Relaxed structures: I4/mmm RbAgO(110) on Pnma GeSe(100)

2 cells of RbAgO(110) on 5 of GeSe(100), with [001] along [011]; the film is strained by +4.1% and +2.6% in the plane and −1.8% along its normal. The learned potential PET-MAD placed the film on the substrate, for up to three pairs of terminations. DFT then relaxed up to 6 Å on each side of the interface, with the rest of the substrate held and the rest of the film rigid, and the same atoms of each slab alone.

The interface (24 Ag, 50 Ge, 24 O, 24 Rb and 50 Se atoms), relaxed in r2SCAN+rVV10:
172
Lattice="3.7854 4.5711 0 -11.3563 9.1422 0 0 0 60.48" pbc="T T F"
Ge -0.952 2.819 7.247
Ge -8.523 7.391 7.247
Ge -4.738 7.391 7.247
Ge -0.952 7.391 7.247
Ge -8.523 11.962 7.247
Se -2.842 4.536 7.459
Se 0.943 4.536 7.459
Se -10.413 9.107 7.459
Se -6.628 9.107 7.459
Se -2.842 9.107 7.459
Se -0.948 2.262 9.72
Se -4.734 6.833 9.72
Se -0.948 6.833 9.72
Se -8.519 11.404 9.72
Se -4.734 11.404 9.72
Ge -2.842 5.123 9.936
Ge 0.944 5.123 9.936
Ge -10.412 9.694 9.936
Ge -6.627 9.694 9.936
Ge -2.842 9.694 9.936
Ge -4.732 4.04 12.763
Ge -0.946 4.04 12.763
Ge 2.839 4.04 12.763
Ge -8.517 8.611 12.763
Ge -4.732 8.611 12.763
Se -2.839 2.337 13.031
Se 0.946 2.337 13.031
Se -6.625 6.908 13.031
Se -2.839 6.908 13.031
Se -6.625 11.479 13.031
Se -4.732 4.623 15.26
Se -0.946 4.623 15.26
Se 2.839 4.623 15.26
Se -8.517 9.194 15.26
Se -4.732 9.194 15.26
Ge 0.946 1.754 15.527
Ge -6.625 6.325 15.527
Ge -2.839 6.325 15.527
Ge 0.946 6.325 15.527
Ge -6.625 10.896 15.527
Ge -0.946 2.817 18.216
Ge -8.517 7.388 18.216
Ge -4.732 7.388 18.216
Ge -0.946 7.388 18.216
Ge -8.517 11.959 18.216
Se -2.839 4.519 18.483
Se 0.946 4.519 18.483
Se -10.41 9.091 18.483
Se -6.625 9.091 18.483
Se -2.839 9.091 18.483
Se -0.946 2.234 20.712
Se -4.732 6.805 20.712
Se -0.946 6.805 20.712
Se -8.517 11.376 20.712
Se -4.732 11.376 20.712
Ge -2.839 5.102 20.98
Ge 0.946 5.103 20.98
Ge -10.41 9.674 20.98
Ge -6.625 9.674 20.98
Ge -2.839 9.674 20.98
Ge -4.732 4.04 23.668
Ge -0.946 4.04 23.668
Ge 2.839 4.04 23.668
Ge -8.517 8.611 23.668
Ge -4.732 8.611 23.668
Se -2.839 2.337 23.936
Se 0.946 2.337 23.936
Se -6.625 6.908 23.936
Se -2.839 6.908 23.936
Se -6.625 11.479 23.936
Se -4.732 4.623 26.164
Se -0.946 4.623 26.164
Se 2.839 4.623 26.164
Se -8.517 9.194 26.164
Se -4.732 9.194 26.164
Ge 0.946 1.754 26.432
Ge -6.625 6.325 26.432
Ge -2.839 6.325 26.432
Ge 0.946 6.325 26.432
Ge -6.625 10.896 26.432
Ge -0.843 2.898 29.204
Ge -4.781 7.337 29.212
Ge -8.413 12.061 29.226
Ge -0.928 7.33 29.267
Ge -8.47 7.388 29.262
Se -2.824 4.502 29.45
Se -2.86 9.024 29.413
Se -10.295 9.19 29.411
Se 1.035 4.636 29.462
Se -6.604 9.054 29.516
Se -0.824 2.341 31.709
Se -4.757 6.652 31.719
Se -8.409 11.521 31.718
Se -0.929 6.821 31.792
Ge -10.23 9.803 31.847
Se -4.71 11.336 31.78
Ge -2.831 4.97 31.939
Ge 1.077 5.236 31.949
Ge -2.854 9.527 31.866
Ge -6.628 9.696 32.146
Rb -3.457 7.31 34.837
Ag -3.616 3.317 34.9
Rb -0.009 3.795 34.88
Rb 3.696 4.561 34.919
Ag -7.407 10.129 34.917
O -2.216 1.79 34.983
O -5.047 4.807 35.018
Rb -7.211 6.548 34.956
O -5.604 9.129 35.014
O -9.211 11.114 35.03
Ag -2.146 1.897 37.021
Ag -5.103 4.66 37.046
Ag -5.715 8.996 37.044
Ag -9.081 11.248 37.054
O -2.011 1.966 39.065
Ag -3.61 3.269 39.11
O -5.209 4.571 39.089
O -5.785 8.835 39.078
Ag -7.39 10.128 39.116
O -8.995 11.419 39.087
Rb 0.086 4.089 39.173
Rb -7.485 6.374 39.173
Rb -3.518 7.023 39.175
Rb -11.089 9.309 39.175
Rb -1.81 1.807 41.809
Rb -5.408 4.737 41.809
Rb -5.595 8.664 41.809
Rb -9.194 11.594 41.809
O -0.114 4.244 41.91
Ag -1.714 5.562 41.904
O -7.685 6.529 41.91
O -3.314 6.88 41.912
Ag -9.285 7.848 41.904
O -10.885 9.165 41.912
Ag -3.325 6.881 43.95
Ag -10.896 9.166 43.95
Ag -0.109 4.24 43.951
Ag -7.679 6.525 43.951
O -0.11 4.252 45.99
Ag -1.714 5.564 45.996
O -7.681 6.537 45.99
O -3.318 6.876 45.989
Ag -9.285 7.85 45.996
O -10.889 9.162 45.989
Rb -1.807 1.803 46.094
Rb -5.411 4.737 46.095
Rb -5.592 8.66 46.094
Rb -9.196 11.594 46.095
Rb 0.083 4.093 48.729
Rb -7.488 6.378 48.729
Rb -3.516 7.022 48.729
Rb -11.087 9.308 48.729
O -2.007 1.958 48.83
Ag -3.607 3.276 48.824
O -5.207 4.594 48.832
O -5.792 8.815 48.83
Ag -7.393 10.133 48.824
O -8.993 11.451 48.832
Ag -1.992 1.984 50.872
Ag -5.217 4.584 50.872
Ag -5.778 8.841 50.872
Ag -9.002 11.44 50.872
O -1.972 2.008 52.914
Ag -3.599 3.291 52.942
O -5.226 4.571 52.916
O -5.758 8.865 52.914
Ag -7.385 10.147 52.942
O -9.012 11.427 52.916
Rb 0.165 0.234 53.161
Rb 0.2 4.04 53.157
Rb -7.371 6.326 53.157
Rb -3.621 7.09 53.161

The strained slab of I4/mmm RbAgO(110) alone (24 Ag, 24 O and 24 Rb atoms), relaxed in r2SCAN+rVV10:
72
Lattice="3.7854 4.5711 0 -11.3563 9.1422 0 0 0 32" pbc="T T F"
Rb 0.225 4.043 6.838
Rb -7.347 6.329 6.843
Rb -3.602 7.1 6.846
Rb 0.185 0.244 6.852
O -1.96 2.009 7.032
Ag -3.579 3.292 7.023
O -5.199 4.574 7.032
O -5.748 8.862 7.032
Ag -7.365 10.148 7.024
O -8.983 11.432 7.033
Ag -1.981 1.998 9.075
Ag -5.19 4.57 9.076
Ag -5.767 8.853 9.076
Ag -8.975 11.427 9.076
O -1.987 1.978 11.117
Ag -3.591 3.277 11.139
O -5.194 4.576 11.117
O -5.772 8.834 11.118
Ag -7.376 10.133 11.139
O -8.98 11.432 11.118
Rb 0.106 4.094 11.216
Rb -7.465 6.379 11.216
Rb -3.498 7.028 11.217
Rb -11.069 9.314 11.217
Rb -1.79 1.813 13.851
Rb -5.388 4.742 13.851
Ag -1.694 5.567 13.946
Ag -9.265 7.853 13.946
Rb -5.575 8.669 13.851
Rb -9.174 11.599 13.851
O -0.094 4.249 13.952
O -7.665 6.534 13.952
O -3.295 6.885 13.954
O -10.865 9.17 13.954
Ag -0.089 4.245 15.993
Ag -7.66 6.531 15.993
Ag -3.305 6.886 15.992
Ag -10.876 9.172 15.992
O -0.09 4.257 18.032
Ag -1.694 5.569 18.038
O -7.661 6.542 18.032
O -3.298 6.881 18.031
Ag -9.265 7.855 18.038
O -10.869 9.167 18.031
Rb -1.787 1.808 18.136
Rb -5.391 4.743 18.137
Rb -5.572 8.665 18.136
Rb -9.177 11.599 18.137
Rb 0.103 4.098 20.771
Rb -7.468 6.384 20.771
Rb -3.496 7.028 20.772
Rb -11.067 9.313 20.772
O -1.987 1.963 20.872
Ag -3.587 3.282 20.866
O -5.187 4.599 20.874
O -5.772 8.82 20.872
Ag -7.373 10.138 20.866
O -8.973 11.456 20.874
Ag -1.973 1.989 22.914
Ag -5.197 4.589 22.914
Ag -5.758 8.846 22.914
Ag -8.982 11.446 22.914
O -1.953 2.013 24.956
Ag -3.579 3.296 24.985
O -5.206 4.576 24.958
O -5.738 8.87 24.956
Ag -7.365 10.152 24.985
O -8.992 11.432 24.958
Rb 0.185 0.239 25.203
Rb 0.22 4.045 25.199
Rb -7.351 6.331 25.199
Rb -3.601 7.096 25.203
